Relaxed point defects in Zr5Al2C3 (R-3m)

Each is one defect in a periodic cell, named by the atoms that it adds and removes. Nearby atoms may have rearranged, and its site needn't be the most stable one. Unless it was free, the lattice is the bulk crystal's, which may come from another functional.

Cu in place of one Zr atom (Al18C27CuZr44), relaxed in r2SCAN:
90
Lattice="-3.3294 3.8444 17.253 -8.3235 -4.8055 17.253 -1.6647 -0.9611 34.5061" pbc="T T T"
Zr -3.32 -1.917 7.326
Zr -1.659 0.958 7.366
C -1.645 -0.95 8.637
Al -3.428 -1.979 12.24
Al -2.294 1.324 12.212
Zr -4.992 -2.882 14.657
Zr -3.304 -0.01 14.664
C -6.661 -3.846 15.844
C -4.994 -0.957 15.847
C -3.327 1.921 15.833
C -1.692 -0.977 15.862
Zr -3.324 -1.919 17.26
C -4.995 -2.884 18.66
C -3.333 0.002 18.669
Zr -6.663 -3.847 19.859
Zr -4.993 -0.959 19.862
Zr -1.663 -0.96 19.861
Zr -3.33 1.923 19.853
Al -8.325 -4.807 22.245
Al -6.64 -1.948 22.237
Al -3.335 -1.925 22.234
Al -4.963 0.959 22.236
Zr -6.664 -3.848 24.62
Zr -8.324 -0.972 24.579
Zr -4.981 -0.969 24.613
Zr -1.679 -0.97 24.612
Zr -3.329 1.929 24.619
C -6.66 0 25.827
C -8.323 -2.906 25.892
C -4.988 -2.88 25.868
C -3.329 -0.008 25.869
Zr -6.668 -1.904 27.114
Zr -5.014 0.961 27.113
Zr -8.323 -4.805 27.212
Zr -3.331 -1.923 27.236
Al -6.013 -3.472 29.464
Al -8.325 -0.842 29.493
Al -5.242 -0.814 29.514
Al -1.427 -0.824 29.512
Al -3.33 1.196 29.465
Zr -3.33 -1.923 31.834
Zr -9.967 -1.939 31.918
Zr -6.679 -1.939 31.917
Zr -4.99 0.988 31.917
Cu -8.323 -4.806 32.369
C -8.324 -2.852 33.115
C -4.998 -2.886 33.089
C -6.656 -0.002 33.1
C -3.329 0.003 33.086
Zr -9.982 -3.849 34.508
Zr -6.664 -3.847 34.51
Zr -8.323 -0.969 34.513
Zr -4.986 -0.966 34.502
Zr -1.673 -0.966 34.5
C -8.323 -4.805 35.912
C -9.991 -1.92 35.922
C -6.656 -1.922 35.928
C -3.33 -1.923 35.913
C -4.994 0.957 35.922
Zr -8.326 -2.886 37.119
Zr -4.992 -2.882 37.113
Zr -6.656 0 37.115
Zr -3.329 -0.001 37.106
Al -10.013 -3.848 39.488
Al -6.666 -3.848 39.486
Al -8.336 -0.932 39.49
Al -4.98 -0.933 39.49
Zr -8.333 -2.878 41.832
Zr -6.659 0.016 41.866
C -8.323 -4.806 43.08
C -10.008 -1.911 43.145
C -6.659 -1.923 43.08
C -5 0.965 43.122
Zr -9.969 -3.845 44.366
Zr -6.658 -3.844 44.35
Zr -8.312 -0.978 44.367
Zr -5.005 -0.979 44.366
Al -8.222 -2.944 46.746
Al -6.655 -0.288 46.767
Zr -9.992 -3.817 49.171
Zr -8.348 -0.97 49.17
C -9.961 -1.938 50.368
Zr -11.654 -2.875 51.761
Zr -8.33 -2.879 51.766
Zr -6.659 0.009 51.755
C -9.988 -3.848 53.175
C -8.322 -0.959 53.181
Zr -9.992 -1.923 54.372
Al -11.668 -2.903 56.741
Zr -11.644 -2.866 61.619

Cu in place of one Al atom (Al17C27CuZr45), relaxed in r2SCAN:
90
Lattice="-3.3294 3.8444 17.253 -8.3235 -4.8055 17.253 -1.6647 -0.9611 34.5061" pbc="T T T"
Cu -1.206 -0.696 5.002
Zr -3.295 -1.902 7.316
Zr -1.672 0.978 7.327
C -1.644 -0.949 8.608
Al -3.311 -1.912 12.268
Al -1.629 0.959 12.258
Zr -4.982 -2.876 14.658
Zr -3.314 0.008 14.659
C -4.982 -0.954 15.843
C -1.651 -0.953 15.849
C -3.317 1.933 15.844
C -6.648 -3.838 15.851
Zr -3.316 -1.915 17.246
Zr -8.312 -4.799 17.282
Zr -6.65 -1.916 17.262
Zr -4.984 0.974 17.261
C -5.008 -2.891 18.674
C -3.317 0.02 18.664
Zr -4.98 -0.962 19.83
Zr -1.655 -0.955 19.845
Zr -6.628 -3.826 19.905
Zr -3.329 1.91 19.882
Al -3.284 -1.896 22.246
Al -6.598 -1.614 22.243
Al -4.957 0.73 22.241
Zr -6.617 -3.82 24.555
Zr -4.971 -0.962 24.645
Zr -1.652 -0.954 24.633
Zr -8.311 -0.936 24.613
Zr -3.318 1.908 24.58
C -8.301 -2.879 25.823
C -5.001 -2.887 25.877
C -6.642 0.018 25.881
C -3.314 0.019 25.889
Zr -8.305 -4.795 27.094
Zr -6.653 -1.919 27.134
Zr -4.979 0.979 27.136
Zr -3.316 -1.915 27.16
Al -6.66 -3.845 29.506
Al -8.313 -0.956 29.518
Al -5.002 -0.946 29.514
Al -1.633 -0.943 29.511
Al -3.313 1.954 29.511
Zr -8.309 -4.797 31.917
Zr -9.975 -1.912 31.915
Zr -6.645 -1.913 31.909
Zr -3.314 -1.913 31.906
Zr -4.979 0.971 31.912
C -8.312 -2.875 33.098
C -4.98 -2.875 33.091
C -6.646 0.007 33.096
C -3.315 0.005 33.097
Zr -9.976 -3.833 34.515
Zr -6.639 -3.833 34.515
Zr -8.314 -0.956 34.515
Zr -4.978 -0.959 34.514
C -8.311 -4.798 35.908
C -6.638 -1.919 35.92
C -3.313 -1.912 35.93
C -4.971 0.962 35.917
C -9.98 -1.904 35.971
Zr -8.298 -2.888 37.109
Zr -4.968 -2.868 37.148
Zr -6.652 0.013 37.083
Zr -3.34 0.007 37.135
Al -9.87 -3.976 39.495
Al -6.699 -3.867 39.492
Al -8.027 -1.063 39.496
Al -5.176 -0.814 39.494
Zr -8.296 -2.885 41.866
Zr -6.648 0.02 41.898
C -8.306 -4.796 43.148
C -9.974 -1.905 43.076
C -6.635 -1.917 43.134
C -4.969 0.965 43.142
Zr -9.974 -3.824 44.392
Zr -6.633 -3.83 44.394
Zr -8.318 -0.957 44.388
Zr -4.971 -0.958 44.389
Al -8.314 -2.877 46.771
Al -6.65 -0.014 46.767
Zr -9.972 -3.838 49.168
Zr -8.309 -0.954 49.162
C -9.975 -1.916 50.351
Zr -11.637 -2.878 51.768
C -9.968 -3.847 53.224
C -8.31 -0.944 53.173
Zr -9.979 -1.898 54.362
Al -11.707 -2.715 56.748
Zr -11.628 -2.881 61.645

Cu in place of one C atom (Al18C26CuZr45), relaxed in r2SCAN:
90
Lattice="-3.3294 3.8444 17.253 -8.3235 -4.8055 17.253 -1.6647 -0.9611 34.5061" pbc="T T T"
Zr -3.32 -1.917 7.373
Zr -1.664 0.953 7.374
C -1.664 -0.961 8.644
Al -3.363 -1.942 12.25
Al -1.649 0.97 12.254
Zr -4.992 -2.882 14.644
Zr -3.335 -0.011 14.622
C -6.655 -3.843 15.832
C -4.99 -0.959 15.827
C -1.662 -0.96 15.821
C -3.322 1.922 15.821
Zr -8.317 -4.802 17.24
Zr -3.325 -1.92 17.239
Zr -4.99 0.961 17.239
Zr -1.736 1.006 17.183
C -4.991 -2.881 18.649
C -3.33 -0.001 18.66
Zr -6.652 -3.841 19.843
Zr -4.99 -0.962 19.84
Zr -3.321 1.92 19.836
Zr -1.856 -1.072 20.002
Al -8.312 -4.799 22.236
Al -4.989 0.95 22.235
Al -6.571 -1.968 22.297
Al -3.414 -1.971 22.296
Zr -6.656 -3.843 24.633
Zr -8.316 -0.964 24.59
Zr -4.992 -0.96 24.636
Zr -1.67 -0.964 24.592
Zr -3.336 1.927 24.627
C -8.324 -2.879 25.884
C -4.993 -2.883 25.905
C -6.66 0.001 25.883
C -3.324 0.002 25.888
Zr -8.319 -4.803 27.151
Zr -6.664 -1.918 27.154
Zr -3.322 -1.918 27.155
Zr -4.993 0.961 27.157
Al -6.666 -3.849 29.511
Al -5.002 -0.957 29.51
Al -8.338 -0.927 29.504
Al -1.636 -0.945 29.506
Al -3.314 1.932 29.507
Zr -8.319 -4.803 31.9
Zr -9.977 -1.903 31.88
Zr -6.663 -1.905 31.876
Zr -3.324 -1.919 31.884
Zr -5.007 0.962 31.875
C -8.32 -2.879 33.076
C -4.994 -2.883 33.073
C -6.655 0.003 33.081
C -3.326 0.006 33.074
Zr -6.58 -3.799 34.438
Zr -3.326 1.838 34.436
Zr -8.319 -0.96 34.494
Zr -4.992 -0.958 34.492
C -9.984 -1.915 35.914
C -6.655 -1.914 35.913
C -3.326 -1.92 35.914
C -4.995 0.961 35.913
Cu -8.322 -4.805 36.124
Zr -4.996 -2.884 37.09
Zr -6.657 0.003 37.093
Zr -3.327 0.008 37.089
Zr -8.319 -2.659 37.255
Al -10.047 -3.809 39.517
Al -6.597 -3.809 39.518
Al -5.001 -0.951 39.488
Al -8.319 -0.863 39.55
Zr -8.323 -2.876 41.843
Zr -6.657 0.002 41.889
C -8.323 -4.805 43.104
C -9.985 -1.925 43.137
C -6.659 -1.924 43.136
C -4.99 0.965 43.141
Zr -9.981 -3.846 44.391
Zr -6.663 -3.847 44.384
Zr -8.322 -0.968 44.407
Zr -4.994 -0.96 44.41
Al -8.301 -2.913 46.757
Al -6.659 -0.009 46.763
Zr -9.966 -3.844 49.133
Zr -8.311 -0.973 49.129
C -9.982 -1.921 50.329
Zr -8.32 -2.88 51.747
C -9.98 -3.844 53.167
C -8.315 -0.962 53.166
Zr -9.792 -2.03 54.508
Al -11.652 -2.952 56.77
Zr -11.65 -2.877 61.644
